Relaxed crystal structures

Re2Al (I4/mmm), relaxed in r2SCAN+rVV10:
{"group": "I4/mmm", "cell": {"a": 2.978, "c": 9.541}, "sites": [["Al", "2a", 0, 0, 0], ["Re", "4e", 0, 0, 0.3309]]}
